Relaxed structures from a DFT study of the hcp Ru(10-10) / 6.9 O atoms per nm² / hcp Ru(10-10) junction

They can include metastable forms and reference structures, such as a clean host or a free molecule. Learned potentials proposed many of the starting structures, and made any amorphous part.

The stack (4 O and 98 Ru atoms), relaxed in r2SCAN under constraints:
102
Lattice="6.8862 0 0 3.1517 8.369 0 0 0 36" pbc="T T F"
Ru 5.824 0.837 6.5
Ru 3.7 2.511 6.5
Ru 1.576 4.185 6.5
Ru 6.338 5.858 6.5
Ru 4.214 7.532 6.5
Ru 3.443 0 7.281
Ru 1.319 1.674 7.281
Ru 6.081 3.348 7.281
Ru 3.957 5.021 7.281
Ru 8.719 6.695 7.281
Ru 0 0 8.842
Ru 4.762 1.674 8.842
Ru 2.638 3.348 8.842
Ru 7.4 5.021 8.842
Ru 5.276 6.695 8.842
Ru 2.381 0.837 9.623
Ru 7.143 2.511 9.623
Ru 5.019 4.185 9.623
Ru 2.895 5.858 9.623
Ru 7.657 7.532 9.623
Ru 5.823 0.829 11.181
Ru 3.701 2.518 11.184
Ru 1.579 4.184 11.188
Ru 6.34 5.858 11.181
Ru 4.214 7.533 11.188
Ru 3.438 0.006 11.993
Ru 1.318 1.677 11.962
Ru 6.085 3.342 11.995
Ru 3.957 5.028 11.967
Ru 8.726 6.683 11.96
Ru 0.015 0.014 13.525
Ru 4.764 1.677 13.548
Ru 2.627 3.339 13.532
Ru 7.392 5.018 13.544
Ru 5.27 6.697 13.543
Ru 2.403 0.815 14.278
Ru 7.13 2.532 14.274
Ru 5.019 4.177 14.329
Ru 2.88 5.86 14.333
Ru 7.677 7.528 14.29
Ru 5.798 0.868 15.853
Ru 3.752 2.504 15.853
Ru 8.424 4.22 15.884
Ru 6.333 5.851 15.863
Ru 4.223 7.475 15.851
Ru 6.68 8.339 16.596
Ru 6.016 3.396 16.716
Ru 3.96 5.032 16.677
Ru 8.679 6.684 16.663
O 0.626 0.753 16.797
O 2.032 2.55 16.761
Ru 4.76 1.758 18.29
Ru 7.328 5.085 18.276
Ru 5.161 6.688 18.281
O 2.819 0.137 18.375
Ru 2.6 3.453 18.391
Ru 9.919 8.362 18.403
Ru 7.013 2.614 19.108
Ru 4.956 4.228 19.09
Ru 2.824 5.912 19.081
Ru 7.592 7.599 19.111
O 1.914 1.809 19.54
Ru 5.739 0.868 20.646
Ru 3.604 2.541 20.627
Ru 4.113 7.535 20.648
Ru 8.382 4.276 20.668
Ru 6.25 5.911 20.663
Ru 5.974 3.384 21.424
Ru 3.892 5.065 21.436
Ru 8.632 6.74 21.42
Ru 3.386 0.012 21.478
Ru 1.245 1.707 21.476
Ru 6.794 0.05 22.994
Ru 4.667 1.736 23.006
Ru 2.548 3.406 23.016
Ru 7.3 5.071 22.999
Ru 5.179 6.734 23.01
Ru 2.281 0.888 23.779
Ru 7.052 2.556 23.779
Ru 4.926 4.23 23.786
Ru 2.802 5.906 23.792
Ru 7.554 7.596 23.774
Ru 5.733 0.885 25.35
Ru 3.609 2.559 25.35
Ru 8.371 4.232 25.35
Ru 6.247 5.906 25.35
Ru 4.123 7.58 25.35
Ru 3.352 0.048 26.13
Ru 1.228 1.722 26.13
Ru 5.99 3.396 26.13
Ru 3.866 5.069 26.13
Ru 8.628 6.743 26.13
Ru 6.795 0.048 27.692
Ru 4.671 1.722 27.692
Ru 2.547 3.396 27.692
Ru 7.309 5.069 27.692
Ru 5.185 6.743 27.692
Ru 2.29 0.885 28.472
Ru 7.052 2.559 28.472
Ru 4.928 4.232 28.472
Ru 2.804 5.906 28.472
Ru 7.566 7.58 28.472

The stack (4 O and 98 Ru atoms), relaxed in r2SCAN under constraints:
102
Lattice="6.8862 0 0 3.1517 8.369 0 0 0 36" pbc="T T F"
Ru 5.824 0.837 6.5
Ru 3.7 2.511 6.5
Ru 1.576 4.185 6.5
Ru 6.338 5.858 6.5
Ru 4.214 7.532 6.5
Ru 3.443 0 7.281
Ru 1.319 1.674 7.281
Ru 6.081 3.348 7.281
Ru 3.957 5.021 7.281
Ru 8.719 6.695 7.281
Ru 0 0 8.842
Ru 4.762 1.674 8.842
Ru 2.638 3.348 8.842
Ru 7.4 5.021 8.842
Ru 5.276 6.695 8.842
Ru 2.381 0.837 9.623
Ru 7.143 2.511 9.623
Ru 5.019 4.185 9.623
Ru 2.895 5.858 9.623
Ru 7.657 7.532 9.623
Ru 5.814 0.845 11.204
Ru 3.713 2.5 11.19
Ru 1.584 4.185 11.181
Ru 6.324 5.863 11.169
Ru 4.199 7.536 11.201
Ru 6.093 3.378 11.931
Ru 3.451 0.002 11.977
Ru 1.321 1.677 11.984
Ru 3.973 5.016 12.003
Ru 8.699 6.695 11.985
Ru 4.764 1.694 13.454
Ru 2.581 3.371 13.539
Ru 3.18 8.32 13.501
Ru 7.395 5.033 13.582
Ru 5.301 6.696 13.554
Ru 7.188 2.424 14.276
Ru 2.914 5.856 14.315
Ru 7.646 7.531 14.299
Ru 2.35 0.836 14.355
Ru 4.944 4.21 14.357
O 5.424 2.466 15.244
Ru 8.467 4.233 15.737
O 5.133 0 15.938
Ru 6.28 5.867 15.939
Ru 4.216 7.477 15.885
Ru 3.568 2.559 16.036
Ru 1.291 1.554 16.591
Ru 3.353 0.041 16.771
Ru 3.908 5.045 16.786
Ru 8.711 6.648 16.76
O 7.727 3.534 17.438
O 6.297 1.573 17.481
Ru 5.203 6.708 18.342
Ru 4.557 1.787 18.391
Ru 2.615 3.315 18.391
Ru 7.221 5.16 18.42
Ru 3.157 8.3 18.394
Ru 2.807 5.874 19.134
Ru 7.571 7.575 19.148
Ru 2.334 0.807 19.16
Ru 6.999 2.517 19.249
Ru 4.88 4.255 19.182
Ru 3.597 2.53 20.692
Ru 6.263 5.888 20.715
Ru 4.104 7.544 20.708
Ru 5.733 0.848 20.764
Ru 8.352 4.202 20.753
Ru 3.343 0.021 21.5
Ru 1.215 1.702 21.481
Ru 5.986 3.362 21.495
Ru 3.877 5.041 21.501
Ru 8.627 6.716 21.504
Ru 6.798 0.017 23.059
Ru 4.661 1.699 23.071
Ru 2.538 3.367 23.066
Ru 7.296 5.045 23.064
Ru 5.177 6.719 23.088
Ru 7.563 7.551 23.847
Ru 2.286 0.857 23.858
Ru 7.045 2.533 23.853
Ru 4.913 4.208 23.86
Ru 2.792 5.883 23.851
Ru 5.727 0.858 25.414
Ru 3.603 2.531 25.414
Ru 8.365 4.205 25.414
Ru 6.241 5.879 25.414
Ru 4.116 7.553 25.414
Ru 3.346 0.021 26.195
Ru 1.222 1.695 26.195
Ru 5.984 3.368 26.195
Ru 3.86 5.042 26.195
Ru 8.622 6.716 26.195
Ru 6.789 0.021 27.756
Ru 4.665 1.695 27.756
Ru 2.541 3.368 27.756
Ru 7.303 5.042 27.756
Ru 5.179 6.716 27.756
Ru 2.284 0.858 28.537
Ru 7.046 2.531 28.537
Ru 4.922 4.205 28.537
Ru 2.798 5.879 28.537
Ru 7.56 7.553 28.537

The stack (4 O and 98 Ru atoms), relaxed in r2SCAN under constraints:
102
Lattice="6.8862 0 0 3.1517 8.369 0 0 0 36" pbc="T T F"
Ru 5.824 0.837 6.5
Ru 3.7 2.511 6.5
Ru 1.576 4.185 6.5
Ru 6.338 5.858 6.5
Ru 4.214 7.532 6.5
Ru 3.443 0 7.281
Ru 1.319 1.674 7.281
Ru 6.081 3.348 7.281
Ru 3.957 5.021 7.281
Ru 8.719 6.695 7.281
Ru 0 0 8.842
Ru 4.762 1.674 8.842
Ru 2.638 3.348 8.842
Ru 7.4 5.021 8.842
Ru 5.276 6.695 8.842
Ru 2.381 0.837 9.623
Ru 7.143 2.511 9.623
Ru 5.019 4.185 9.623
Ru 2.895 5.858 9.623
Ru 7.657 7.532 9.623
Ru 5.816 0.844 11.205
Ru 3.709 2.501 11.204
Ru 1.593 4.175 11.196
Ru 6.334 5.861 11.177
Ru 4.196 7.539 11.2
Ru 6.099 3.376 11.936
Ru 3.445 0.002 11.978
Ru 1.315 1.675 11.988
Ru 3.978 5.028 11.989
Ru 8.707 6.685 11.984
Ru 4.739 1.691 13.444
Ru 2.592 3.369 13.518
Ru 5.293 6.707 13.547
Ru 3.185 8.325 13.514
Ru 7.418 5.023 13.595
Ru 2.325 0.831 14.333
Ru 7.174 2.435 14.299
Ru 4.968 4.242 14.294
Ru 2.931 5.831 14.34
Ru 7.64 7.515 14.261
O 5.341 2.486 15.186
Ru 1.625 4.2 15.902
Ru 6.319 5.849 15.931
Ru 4.264 7.506 15.903
O 8.238 8.337 15.887
O 2.955 2.762 16.451
Ru 1.372 1.621 16.675
Ru 4.002 5.064 16.723
Ru 8.756 6.653 16.742
Ru 3.369 0 16.784
Ru 6.101 3.435 16.903
O 6.299 1.393 17.101
Ru 2.697 3.373 18.343
Ru 7.437 5.07 18.347
Ru 5.297 6.724 18.33
Ru 4.763 1.727 18.437
Ru 3.243 8.344 18.37
Ru 2.456 0.85 19.141
Ru 5.061 4.232 19.137
Ru 2.925 5.891 19.127
Ru 7.687 7.551 19.135
Ru 7.189 2.601 19.197
Ru 5.856 0.876 20.696
Ru 3.724 2.557 20.683
Ru 1.61 4.231 20.708
Ru 6.373 5.899 20.69
Ru 4.243 7.571 20.682
Ru 3.472 0.037 21.47
Ru 1.353 1.713 21.481
Ru 6.117 3.388 21.472
Ru 3.988 5.064 21.486
Ru 8.753 6.734 21.467
Ru 0.035 0.036 23.036
Ru 4.795 1.714 23.036
Ru 2.668 3.389 23.05
Ru 7.43 5.066 23.041
Ru 5.311 6.736 23.044
Ru 2.417 0.877 23.829
Ru 7.174 2.549 23.824
Ru 5.049 4.226 23.827
Ru 2.928 5.902 23.826
Ru 7.691 7.573 23.826
Ru 5.858 0.877 25.388
Ru 3.734 2.55 25.388
Ru 1.609 4.224 25.388
Ru 6.372 5.898 25.388
Ru 4.247 7.572 25.388
Ru 3.477 0.04 26.168
Ru 1.353 1.713 26.168
Ru 6.115 3.387 26.168
Ru 3.99 5.061 26.168
Ru 8.753 6.735 26.168
Ru 0.034 0.04 27.73
Ru 4.796 1.713 27.73
Ru 2.672 3.387 27.73
Ru 7.434 5.061 27.73
Ru 5.309 6.735 27.73
Ru 2.415 0.877 28.51
Ru 7.177 2.55 28.51
Ru 5.053 4.224 28.51
Ru 2.928 5.898 28.51
Ru 7.69 7.572 28.51

The stack (4 O and 97 Ru atoms), relaxed in r2SCAN under constraints:
101
Lattice="6.8862 0 0 3.1517 8.369 0 0 0 36" pbc="T T F"
Ru 5.824 0.837 6.5
Ru 3.7 2.511 6.5
Ru 1.576 4.185 6.5
Ru 6.338 5.858 6.5
Ru 4.214 7.532 6.5
Ru 3.443 0 7.281
Ru 1.319 1.674 7.281
Ru 6.081 3.348 7.281
Ru 3.957 5.021 7.281
Ru 8.719 6.695 7.281
Ru 0 0 8.842
Ru 4.762 1.674 8.842
Ru 2.638 3.348 8.842
Ru 7.4 5.021 8.842
Ru 5.276 6.695 8.842
Ru 2.381 0.837 9.623
Ru 7.143 2.511 9.623
Ru 5.019 4.185 9.623
Ru 2.895 5.858 9.623
Ru 7.657 7.532 9.623
Ru 5.835 0.818 11.2
Ru 3.717 2.507 11.192
Ru 1.592 4.185 11.181
Ru 6.334 5.866 11.177
Ru 4.208 7.534 11.216
Ru 1.325 1.69 11.94
Ru 6.103 3.357 11.965
Ru 3.958 5.02 11.967
Ru 8.722 6.684 11.982
Ru 6.589 8.36 11.998
Ru 4.699 1.667 13.498
Ru 2.617 3.347 13.524
Ru 5.314 6.641 13.537
Ru 10.014 8.365 13.484
Ru 7.436 5.043 13.585
Ru 2.432 0.764 14.301
Ru 7.065 2.587 14.251
Ru 5.002 4.175 14.33
Ru 2.912 5.852 14.36
Ru 7.634 7.548 14.362
O 0.615 0.847 15.211
O 5.729 2.969 15.706
Ru 3.813 2.432 15.874
Ru 1.584 4.207 15.874
Ru 6.386 5.874 15.92
Ru 4.278 7.453 16.01
O 2.004 2.455 16.684
Ru 3.957 5.005 16.732
Ru 8.722 6.638 16.696
Ru 6.728 8.322 16.701
O 6.568 1.664 17.467
Ru 5.277 6.662 18.243
Ru 4.766 1.58 18.317
Ru 2.655 3.289 18.336
Ru 7.414 4.979 18.257
Ru 3.188 8.308 18.318
Ru 2.421 0.75 19.12
Ru 5.02 4.175 19.088
Ru 2.892 5.767 19.073
Ru 7.66 7.449 19.066
Ru 7.14 2.469 19.169
Ru 3.728 2.444 20.61
Ru 1.586 4.124 20.628
Ru 6.356 5.798 20.646
Ru 4.209 7.467 20.622
Ru 5.817 0.756 20.687
Ru 1.326 1.613 21.399
Ru 6.097 3.282 21.407
Ru 3.982 4.96 21.398
Ru 8.723 6.624 21.427
Ru 6.584 8.312 21.408
Ru 4.769 1.612 22.986
Ru 2.649 3.288 22.978
Ru 7.405 4.958 22.982
Ru 5.284 6.632 22.983
Ru 3.166 8.302 22.981
Ru 2.394 0.773 23.772
Ru 7.153 2.45 23.767
Ru 5.022 4.124 23.774
Ru 2.901 5.798 23.765
Ru 7.669 7.468 23.765
Ru 5.834 0.774 25.328
Ru 3.71 2.448 25.328
Ru 1.585 4.122 25.328
Ru 6.347 5.796 25.328
Ru 4.223 7.47 25.328
Ru 1.329 1.611 26.109
Ru 6.091 3.285 26.109
Ru 3.966 4.959 26.109
Ru 8.728 6.633 26.109
Ru 6.604 8.307 26.109
Ru 4.772 1.611 27.67
Ru 2.647 3.285 27.67
Ru 7.41 4.959 27.67
Ru 5.285 6.633 27.67
Ru 3.161 8.307 27.67
Ru 2.391 0.774 28.451
Ru 7.153 2.448 28.451
Ru 5.029 4.122 28.451
Ru 2.904 5.796 28.451
Ru 7.666 7.47 28.451

One of the parted halves (2 O and 48 Ru atoms), relaxed in r2SCAN with the first 20 atoms held:
50
Lattice="6.8862 0 0 3.1517 8.369 0 0 0 36" pbc="T T F"
Ru 5.824 0.837 6.5
Ru 3.7 2.511 6.5
Ru 1.576 4.185 6.5
Ru 6.338 5.858 6.5
Ru 4.214 7.532 6.5
Ru 3.443 0 7.281
Ru 1.319 1.674 7.281
Ru 6.081 3.348 7.281
Ru 3.957 5.021 7.281
Ru 8.719 6.695 7.281
Ru 0 0 8.842
Ru 4.762 1.674 8.842
Ru 2.638 3.348 8.842
Ru 7.4 5.021 8.842
Ru 5.276 6.695 8.842
Ru 2.381 0.837 9.623
Ru 7.143 2.511 9.623
Ru 5.019 4.185 9.623
Ru 2.895 5.858 9.623
Ru 7.657 7.532 9.623
Ru 5.816 0.84 11.177
Ru 3.704 2.498 11.2
Ru 1.588 4.186 11.18
Ru 6.338 5.854 11.179
Ru 4.202 7.541 11.203
Ru 6.087 3.351 11.946
Ru 1.302 1.681 11.965
Ru 3.975 5.017 11.981
Ru 8.71 6.703 11.958
Ru 6.601 8.359 11.964
Ru 4.78 1.689 13.523
Ru 2.617 3.354 13.533
Ru 7.391 5.034 13.543
Ru 10.034 8.36 13.53
Ru 5.301 6.706 13.584
Ru 2.396 0.822 14.3
Ru 7.113 2.507 14.31
Ru 5.056 4.171 14.334
Ru 2.891 5.87 14.284
Ru 7.686 7.546 14.349
Ru 3.733 2.473 15.778
Ru 1.572 4.122 15.765
Ru 6.38 5.848 15.825
Ru 4.166 7.591 15.842
Ru 1.462 1.736 16.496
Ru 3.873 5.044 16.518
Ru 3.34 0.087 16.572
Ru 8.758 6.494 16.607
O 7.027 6.853 17.522
O 3.651 6.762 17.568

One of the parted halves (2 O and 50 Ru atoms), relaxed in r2SCAN with the first 20 atoms held:
52
Lattice="6.8862 0 0 3.1517 8.369 0 0 0 36" pbc="T T F"
Ru 5.767 0.862 25.382
Ru 3.642 2.536 25.382
Ru 8.404 4.21 25.382
Ru 6.28 5.883 25.382
Ru 4.156 7.557 25.382
Ru 3.385 0.025 26.162
Ru 1.261 1.699 26.162
Ru 6.023 3.373 26.162
Ru 3.899 5.047 26.162
Ru 8.661 6.72 26.162
Ru 6.829 0.025 27.724
Ru 4.704 1.699 27.724
Ru 2.58 3.373 27.724
Ru 7.342 5.047 27.724
Ru 5.218 6.72 27.724
Ru 2.323 0.862 28.504
Ru 7.085 2.536 28.504
Ru 4.961 4.21 28.504
Ru 2.837 5.883 28.504
Ru 7.599 7.557 28.504
O 2.987 1.707 17.4
O 3.586 6.853 17.452
Ru 6.746 0.132 18.395
Ru 4.722 1.665 18.411
Ru 2.61 3.376 18.412
Ru 5.296 6.637 18.405
Ru 7.322 5.045 18.468
Ru 2.332 0.876 19.14
Ru 7.041 2.544 19.144
Ru 2.822 5.887 19.106
Ru 4.976 4.174 19.177
Ru 7.565 7.503 19.158
Ru 5.765 0.85 20.687
Ru 3.633 2.543 20.726
Ru 8.42 4.213 20.683
Ru 6.274 5.876 20.712
Ru 4.169 7.581 20.692
Ru 1.26 1.695 21.449
Ru 3.897 5.053 21.445
Ru 8.665 6.711 21.442
Ru 3.386 0.029 21.452
Ru 6.021 3.369 21.472
Ru 6.829 0.018 23.03
Ru 2.578 3.374 23.034
Ru 5.211 6.722 23.032
Ru 4.698 1.694 23.051
Ru 7.347 5.039 23.054
Ru 2.32 0.862 23.816
Ru 7.083 2.534 23.823
Ru 4.963 4.212 23.82
Ru 2.837 5.88 23.819
Ru 7.6 7.557 23.823

One of the parted halves (3 O and 48 Ru atoms), relaxed in r2SCAN with the first 20 atoms held:
51
Lattice="6.8862 0 0 3.1517 8.369 0 0 0 36" pbc="T T F"
Ru 5.824 0.837 6.5
Ru 3.7 2.511 6.5
Ru 1.576 4.185 6.5
Ru 6.338 5.858 6.5
Ru 4.214 7.532 6.5
Ru 3.443 0 7.281
Ru 1.319 1.674 7.281
Ru 6.081 3.348 7.281
Ru 3.957 5.021 7.281
Ru 8.719 6.695 7.281
Ru 0 0 8.842
Ru 4.762 1.674 8.842
Ru 2.638 3.348 8.842
Ru 7.4 5.021 8.842
Ru 5.276 6.695 8.842
Ru 2.381 0.837 9.623
Ru 7.143 2.511 9.623
Ru 5.019 4.185 9.623
Ru 2.895 5.858 9.623
Ru 7.657 7.532 9.623
Ru 5.819 0.838 11.172
Ru 3.704 2.496 11.201
Ru 1.586 4.184 11.177
Ru 6.333 5.858 11.177
Ru 4.2 7.539 11.202
Ru 6.085 3.354 11.935
Ru 1.299 1.681 11.977
Ru 3.973 5.013 11.985
Ru 8.705 6.701 11.953
Ru 6.602 8.358 11.967
Ru 4.781 1.683 13.513
Ru 2.602 3.335 13.542
Ru 10.029 8.357 13.524
Ru 7.397 5.027 13.55
Ru 5.304 6.712 13.575
Ru 2.389 0.827 14.3
Ru 7.102 2.504 14.342
Ru 5.035 4.166 14.323
Ru 2.894 5.873 14.281
Ru 7.684 7.546 14.361
Ru 3.803 2.502 15.781
Ru 1.586 4.151 15.762
Ru 6.373 5.832 15.817
Ru 4.158 7.605 15.818
Ru 1.529 1.729 16.537
Ru 3.878 5.085 16.529
Ru 3.34 0.04 16.612
Ru 8.757 6.506 16.617
O 7.022 6.77 17.528
O 3.334 1.79 17.564
O 3.645 6.805 17.564

One of the parted halves (1 O and 50 Ru atoms), relaxed in r2SCAN with the first 20 atoms held:
51
Lattice="6.8862 0 0 3.1517 8.369 0 0 0 36" pbc="T T F"
Ru 5.767 0.862 25.382
Ru 3.642 2.536 25.382
Ru 8.404 4.21 25.382
Ru 6.28 5.883 25.382
Ru 4.156 7.557 25.382
Ru 3.385 0.025 26.162
Ru 1.261 1.699 26.162
Ru 6.023 3.373 26.162
Ru 3.899 5.047 26.162
Ru 8.661 6.72 26.162
Ru 6.829 0.025 27.724
Ru 4.704 1.699 27.724
Ru 2.58 3.373 27.724
Ru 7.342 5.047 27.724
Ru 5.218 6.72 27.724
Ru 2.323 0.862 28.504
Ru 7.085 2.536 28.504
Ru 4.961 4.21 28.504
Ru 2.837 5.883 28.504
Ru 7.599 7.557 28.504
O 3.493 6.731 17.397
Ru 6.864 0.051 18.413
Ru 5.22 6.726 18.414
Ru 4.706 1.669 18.464
Ru 2.574 3.331 18.457
Ru 7.31 5.076 18.455
Ru 7.066 2.548 19.146
Ru 2.831 5.879 19.121
Ru 7.566 7.548 19.148
Ru 2.335 0.87 19.166
Ru 4.963 4.163 19.152
Ru 5.773 0.848 20.682
Ru 3.636 2.532 20.699
Ru 8.407 4.221 20.671
Ru 6.273 5.877 20.689
Ru 4.158 7.565 20.709
Ru 3.899 5.051 21.444
Ru 8.661 6.713 21.444
Ru 3.389 0.021 21.465
Ru 1.26 1.699 21.463
Ru 6.016 3.367 21.457
Ru 6.826 0.022 23.036
Ru 4.705 1.694 23.049
Ru 2.579 3.376 23.04
Ru 7.342 5.043 23.042
Ru 5.212 6.717 23.04
Ru 2.323 0.864 23.818
Ru 7.087 2.533 23.819
Ru 4.963 4.208 23.821
Ru 2.834 5.881 23.819
Ru 7.596 7.558 23.822

One of the parted halves (1 O and 48 Ru atoms), relaxed in r2SCAN with the first 20 atoms held:
49
Lattice="6.8862 0 0 3.1517 8.369 0 0 0 36" pbc="T T F"
Ru 5.824 0.837 6.5
Ru 3.7 2.511 6.5
Ru 1.576 4.185 6.5
Ru 6.338 5.858 6.5
Ru 4.214 7.532 6.5
Ru 3.443 0 7.281
Ru 1.319 1.674 7.281
Ru 6.081 3.348 7.281
Ru 3.957 5.021 7.281
Ru 8.719 6.695 7.281
Ru 0 0 8.842
Ru 4.762 1.674 8.842
Ru 2.638 3.348 8.842
Ru 7.4 5.021 8.842
Ru 5.276 6.695 8.842
Ru 2.381 0.837 9.623
Ru 7.143 2.511 9.623
Ru 5.019 4.185 9.623
Ru 2.895 5.858 9.623
Ru 7.657 7.532 9.623
Ru 5.82 0.837 11.18
Ru 3.703 2.496 11.198
Ru 1.578 4.191 11.18
Ru 6.337 5.856 11.179
Ru 4.201 7.539 11.203
Ru 6.084 3.343 11.948
Ru 1.301 1.689 11.966
Ru 3.963 5.013 11.965
Ru 8.705 6.703 11.965
Ru 6.602 8.353 11.964
Ru 6.882 0.002 13.531
Ru 4.775 1.674 13.532
Ru 2.624 3.354 13.553
Ru 7.392 5.009 13.551
Ru 5.297 6.685 13.555
Ru 2.393 0.821 14.267
Ru 7.107 2.51 14.34
Ru 5.029 4.142 14.292
Ru 2.898 5.883 14.303
Ru 7.66 7.542 14.351
Ru 3.673 2.468 15.785
Ru 1.592 4.207 15.798
Ru 6.35 5.811 15.801
Ru 4.225 7.573 15.819
Ru 1.379 1.681 16.475
Ru 3.968 5.058 16.481
Ru 3.343 0.091 16.605
Ru 8.81 6.577 16.62
O 7.68 7.582 17.758

One of the parted halves (3 O and 50 Ru atoms), relaxed in r2SCAN with the first 20 atoms held:
53
Lattice="6.8862 0 0 3.1517 8.369 0 0 0 36" pbc="T T F"
Ru 5.767 0.862 25.382
Ru 3.642 2.536 25.382
Ru 8.404 4.21 25.382
Ru 6.28 5.883 25.382
Ru 4.156 7.557 25.382
Ru 3.385 0.025 26.162
Ru 1.261 1.699 26.162
Ru 6.023 3.373 26.162
Ru 3.899 5.047 26.162
Ru 8.661 6.72 26.162
Ru 6.829 0.025 27.724
Ru 4.704 1.699 27.724
Ru 2.58 3.373 27.724
Ru 7.342 5.047 27.724
Ru 5.218 6.72 27.724
Ru 2.323 0.862 28.504
Ru 7.085 2.536 28.504
Ru 4.961 4.21 28.504
Ru 2.837 5.883 28.504
Ru 7.599 7.557 28.504
O 3.039 1.764 17.423
O 5.657 4.9 17.389
O 3.531 6.851 17.463
Ru 6.759 0.112 18.42
Ru 4.769 1.62 18.411
Ru 2.538 3.4 18.388
Ru 7.336 5.07 18.447
Ru 5.345 6.652 18.379
Ru 2.333 0.866 19.127
Ru 4.978 4.192 19.148
Ru 2.813 5.878 19.094
Ru 7.057 2.505 19.165
Ru 7.577 7.521 19.19
Ru 5.77 0.858 20.713
Ru 3.645 2.559 20.703
Ru 8.418 4.205 20.69
Ru 6.268 5.885 20.729
Ru 4.171 7.572 20.686
Ru 1.265 1.693 21.446
Ru 3.895 5.056 21.435
Ru 3.39 0.034 21.455
Ru 6.022 3.375 21.463
Ru 8.662 6.716 21.452
Ru 6.832 0.014 23.039
Ru 4.697 1.7 23.047
Ru 2.582 3.372 23.031
Ru 5.21 6.721 23.028
Ru 7.345 5.04 23.052
Ru 2.322 0.86 23.816
Ru 7.088 2.532 23.824
Ru 4.962 4.212 23.817
Ru 2.837 5.881 23.824
Ru 7.6 7.56 23.823

One of the parted halves (2 O and 49 Ru atoms), relaxed in r2SCAN with the first 20 atoms held:
51
Lattice="6.8862 0 0 3.1517 8.369 0 0 0 36" pbc="T T F"
Ru 5.824 0.837 6.5
Ru 3.7 2.511 6.5
Ru 1.576 4.185 6.5
Ru 6.338 5.858 6.5
Ru 4.214 7.532 6.5
Ru 3.443 0 7.281
Ru 1.319 1.674 7.281
Ru 6.081 3.348 7.281
Ru 3.957 5.021 7.281
Ru 8.719 6.695 7.281
Ru 0 0 8.842
Ru 4.762 1.674 8.842
Ru 2.638 3.348 8.842
Ru 7.4 5.021 8.842
Ru 5.276 6.695 8.842
Ru 2.381 0.837 9.623
Ru 7.143 2.511 9.623
Ru 5.019 4.185 9.623
Ru 2.895 5.858 9.623
Ru 7.657 7.532 9.623
Ru 5.826 0.834 11.176
Ru 3.696 2.507 11.179
Ru 8.46 4.189 11.188
Ru 6.335 5.86 11.186
Ru 4.214 7.528 11.185
Ru 1.308 1.681 11.986
Ru 6.081 3.347 11.958
Ru 3.962 5.009 11.986
Ru 8.713 6.699 11.964
Ru 6.601 8.365 11.957
Ru 7.389 5.013 13.542
Ru 5.268 6.709 13.524
Ru 6.87 0 13.564
Ru 4.771 1.683 13.553
Ru 2.652 3.33 13.552
Ru 2.396 0.813 14.302
Ru 7.142 2.536 14.325
Ru 5.037 4.171 14.319
Ru 2.878 5.831 14.317
Ru 7.642 7.55 14.321
Ru 5.835 0.858 15.825
Ru 3.724 2.531 15.836
Ru 8.384 4.237 15.836
Ru 4.212 7.495 15.816
Ru 6.353 5.835 15.914
Ru 1.335 1.568 16.525
Ru 3.976 5.054 16.53
Ru 8.705 6.704 16.531
Ru 3.41 0.063 16.585
O 7.618 5.25 17.388
O 3.049 1.764 17.584

One of the parted halves (2 O and 49 Ru atoms), relaxed in r2SCAN with the first 20 atoms held:
51
Lattice="6.8862 0 0 3.1517 8.369 0 0 0 36" pbc="T T F"
Ru 5.767 0.862 25.382
Ru 3.642 2.536 25.382
Ru 8.404 4.21 25.382
Ru 6.28 5.883 25.382
Ru 4.156 7.557 25.382
Ru 3.385 0.025 26.162
Ru 1.261 1.699 26.162
Ru 6.023 3.373 26.162
Ru 3.899 5.047 26.162
Ru 8.661 6.72 26.162
Ru 6.829 0.025 27.724
Ru 4.704 1.699 27.724
Ru 2.58 3.373 27.724
Ru 7.342 5.047 27.724
Ru 5.218 6.72 27.724
Ru 2.323 0.862 28.504
Ru 7.085 2.536 28.504
Ru 4.961 4.21 28.504
Ru 2.837 5.883 28.504
Ru 7.599 7.557 28.504
O 4.308 3.463 17.42
O 8.881 6.95 17.616
Ru 4.671 1.764 18.419
Ru 6.814 0.036 18.473
Ru 2.597 3.27 18.48
Ru 5.238 6.755 18.474
Ru 7.614 7.537 19.09
Ru 2.321 0.827 19.188
Ru 7.096 2.559 19.18
Ru 4.985 4.232 19.168
Ru 2.759 5.939 19.168
Ru 5.751 0.882 20.683
Ru 3.657 2.514 20.702
Ru 8.403 4.237 20.68
Ru 6.297 5.872 20.685
Ru 4.14 7.532 20.687
Ru 1.245 1.702 21.441
Ru 3.377 0.041 21.481
Ru 6.032 3.384 21.451
Ru 3.913 5.031 21.453
Ru 8.649 6.715 21.462
Ru 6.822 0.03 23.04
Ru 4.711 1.697 23.048
Ru 2.569 3.382 23.019
Ru 7.343 5.048 23.046
Ru 5.223 6.709 23.019
Ru 2.323 0.859 23.819
Ru 7.087 2.534 23.828
Ru 4.957 4.207 23.826
Ru 2.835 5.889 23.816
Ru 7.596 7.56 23.818

One of the parted halves (3 O and 48 Ru atoms), relaxed in r2SCAN with the first 20 atoms held:
51
Lattice="6.8862 0 0 3.1517 8.369 0 0 0 36" pbc="T T F"
Ru 5.824 0.837 6.5
Ru 3.7 2.511 6.5
Ru 1.576 4.185 6.5
Ru 6.338 5.858 6.5
Ru 4.214 7.532 6.5
Ru 3.443 0 7.281
Ru 1.319 1.674 7.281
Ru 6.081 3.348 7.281
Ru 3.957 5.021 7.281
Ru 8.719 6.695 7.281
Ru 0 0 8.842
Ru 4.762 1.674 8.842
Ru 2.638 3.348 8.842
Ru 7.4 5.021 8.842
Ru 5.276 6.695 8.842
Ru 2.381 0.837 9.623
Ru 7.143 2.511 9.623
Ru 5.019 4.185 9.623
Ru 2.895 5.858 9.623
Ru 7.657 7.532 9.623
Ru 5.822 0.835 11.171
Ru 3.7 2.499 11.202
Ru 8.465 4.195 11.183
Ru 6.331 5.861 11.175
Ru 4.2 7.542 11.2
Ru 1.3 1.7 11.984
Ru 6.083 3.344 11.95
Ru 3.959 5.011 11.972
Ru 8.703 6.701 11.962
Ru 6.603 8.361 11.955
Ru 4.769 1.672 13.532
Ru 5.308 6.686 13.547
Ru 10.03 8.362 13.529
Ru 2.625 3.354 13.59
Ru 7.399 5.01 13.564
Ru 5.03 4.165 14.248
Ru 2.394 0.829 14.255
Ru 7.111 2.49 14.305
Ru 2.908 5.867 14.295
Ru 7.674 7.551 14.342
Ru 3.774 2.425 15.831
Ru 6.326 5.877 15.785
Ru 4.194 7.59 15.817
Ru 8.367 4.255 15.871
Ru 1.397 1.689 16.507
Ru 3.997 5.027 16.526
Ru 3.32 0.039 16.607
Ru 8.806 6.644 16.615
O 7.886 3.223 17.436
O 4.238 3.417 17.398
O 7.692 7.594 17.784
